Computed properties of Rb4In4Po3Te (Cm)

Rb4In4Po3Te was built from RbInPo (Cmcm; itself a constructed crystal) by replacing 25% of the Po by Te in an ordered pattern.

Method
r2SCAN: meta-GGA DFT (VASP), gave the structure
PBEsol: plane-wave DFT (VASP), relaxed for itself
PET-MAD-S 1.6: machine-learned potential, relaxed for itself

Computing times, on virtual CPUs of a shared Intel Xeon server
Method | k-points | One run
r2SCAN (VASP) | 4×4×3 | 4.8 min on 8 CPUs
PBEsol (VASP) | 4×4×3 | 3.5 min on 4 CPUs
HSE06 (VASP) | 4×4×4 | 25 min on 16 CPUs
PET-MAD-S 1.6 | n/a | under 1 s on 1 CPU
One run is the wall time to compute the 12-atom cell from scratch, at fixed geometry with those k-points, plus any analysis of its bands, orbitals and charges, which differs between methods. HSE06 (VASP) takes its exact exchange from every second k-point along each axis.

Structure
The crystal is monoclinic, Cm (No. 8), with a = 9.238 Å, b = 11.075 Å, c = 10.028 Å, β = 103.3°. Its sites are Rb 2a (0.786, 0, 0.6505), 2a (0.290, 0, 0.6556), 4b (0.461, 0.2502, 0.3438); In 2a (0.884, 0, 0.0574), 2a (0.394, 0, 0.0579), 4b (0.361, 0.2501, 0.9457); Te 2a (0.690, 0, 0.2582); Po 2a (0.190, 0, 0.2600), 4b (0.060, 0.2487, 0.7407).

Properties
Property | Method and value
Formation energy (eV/atom) | r2SCAN gives −0.748, PBEsol gives −0.546, PET-MAD-S 1.6 gives −0.755
Volume per atom (Å³) | r2SCAN gives 41.59, PBEsol gives 40.19, PET-MAD-S 1.6 gives 41.03
Bulk modulus (GPa) | PET-MAD-S 1.6 gives 19

It has no band gap in r2SCAN.

Stability
At 0 K, PET-MAD-S 1.6 finds no imaginary vibration in a supercell of 48 atoms.